Relaxed structures: R-3m SrSn2As2(0001) on Pm-3m FeRh(111)

1 cell of SrSn2As2(0001) on 1 of FeRh(111), with [2-1-10] along [10-1]; the film is strained by −0.2% and −0.2% in the plane and +0.4% along its normal. The learned potential PET-MAD placed the film on the substrate, for up to three pairs of terminations. DFT then relaxed up to 6 Å on each side of the interface, with the rest of the substrate held and the rest of the film rigid, and the same atoms of each slab alone.

The interface (4 As, 7 Fe, 7 Rh, 4 Sn and 2 Sr atoms), relaxed in r2SCAN+rVV10:
24
Lattice="4.2205 0 0 -2.1103 3.6551 0 0 0 43.2" pbc="T T F"
Rh 2.11 1.218 7.574
Fe 0 0 8.435
Rh 0 2.437 9.297
Fe 2.11 1.218 10.158
Rh 0 0 11.02
Fe 0 2.437 11.881
Rh 2.11 1.218 12.743
Fe 4.219 0.001 13.6
Rh -0.002 2.438 14.472
Fe 2.103 1.222 15.312
Rh 4.216 0.002 16.168
Fe -0.009 2.441 17.1
Rh 2.102 1.222 17.814
Fe 4.217 0.002 18.824
Sn 0.001 2.433 19.901
As 2.1 3.652 21.462
Sr 2.088 1.22 23.436
As -0.014 2.434 25.404
Sn 2.096 3.652 26.765
Sn 2.096 1.216 29.012
As -0.014 2.434 30.374
Sr 2.093 3.653 32.351
As 2.092 1.218 34.283
Sn -0.017 2.434 35.674

The slab of Pm-3m FeRh(111) alone (7 Fe and 7 Rh atoms), relaxed in r2SCAN+rVV10:
14
Lattice="4.2205 0 0 -2.1103 3.6551 0 0 0 25.6" pbc="T T F"
Rh 2.11 1.218 7.2
Fe 0 0 8.062
Rh 0 2.437 8.923
Fe 2.11 1.218 9.785
Rh 0 0 10.646
Fe 0 2.437 11.508
Rh 2.11 1.218 12.369
Fe -0.001 0 13.21
Rh 0.004 2.434 14.094
Fe 2.111 1.218 14.949
Rh -2.103 3.651 15.763
Fe 0.004 2.434 16.863
Rh 2.119 1.213 17.422
Fe -2.108 3.653 18.212

The strained slab of R-3m SrSn2As2(0001) alone (4 As, 4 Sn and 2 Sr atoms), relaxed in r2SCAN+rVV10:
10
Lattice="4.2205 0 0 -2.1103 3.6551 0 0 0 28.8" pbc="T T F"
Sn -0.023 2.434 6.577
As 2.092 3.649 7.973
Sr 2.086 1.216 9.939
As -0.017 2.43 11.914
Sn 2.093 3.648 13.276
Sn 2.093 1.212 15.523
As -0.017 2.43 16.884
Sr 2.09 3.649 18.861
As 2.089 1.214 20.794
Sn -0.02 2.43 22.185

The interface (4 As, 7 Fe, 7 Rh, 4 Sn and 2 Sr atoms), relaxed in r2SCAN+rVV10:
24
Lattice="4.2205 0 0 -2.1103 3.6551 0 0 0 43.2" pbc="T T F"
Fe 0 2.437 7.586
Rh 2.11 1.218 8.448
Fe 0 0 9.309
Rh 0 2.437 10.171
Fe 2.11 1.218 11.033
Rh 0 0 11.894
Fe 0 2.437 12.755
Rh 2.11 1.212 13.629
Fe 2.108 3.65 14.473
Rh 0 2.427 15.35
Fe 2.108 1.207 16.208
Rh 2.108 3.645 17.029
Fe -0.003 2.448 17.949
Rh 2.101 1.284 18.763
Sn 2.107 3.63 19.872
As 2.109 0.814 21.405
Sr -0.005 2.029 23.309
As 2.114 3.232 25.282
Sn 2.114 0.796 26.643
Sn 0.004 2.014 28.89
As 2.114 3.232 30.251
Sr 2.11 0.796 32.228
As 0 2.016 34.161
Sn 2.111 3.233 35.552

The slab of Pm-3m FeRh(111) alone (7 Fe and 7 Rh atoms), relaxed in r2SCAN+rVV10:
14
Lattice="4.2205 0 0 -2.1103 3.6551 0 0 0 25.6" pbc="T T F"
Fe 0 2.437 7.2
Rh 2.11 1.218 8.062
Fe 0 0 8.923
Rh 0 2.437 9.785
Fe 2.11 1.218 10.646
Rh 0 0 11.508
Fe 0 2.437 12.369
Rh 2.112 1.217 13.226
Fe 0 0 14.103
Rh 0 2.437 14.937
Fe 2.112 1.218 15.828
Rh 0 0 16.666
Fe 0.001 2.436 17.528
Rh 2.107 1.22 18.226
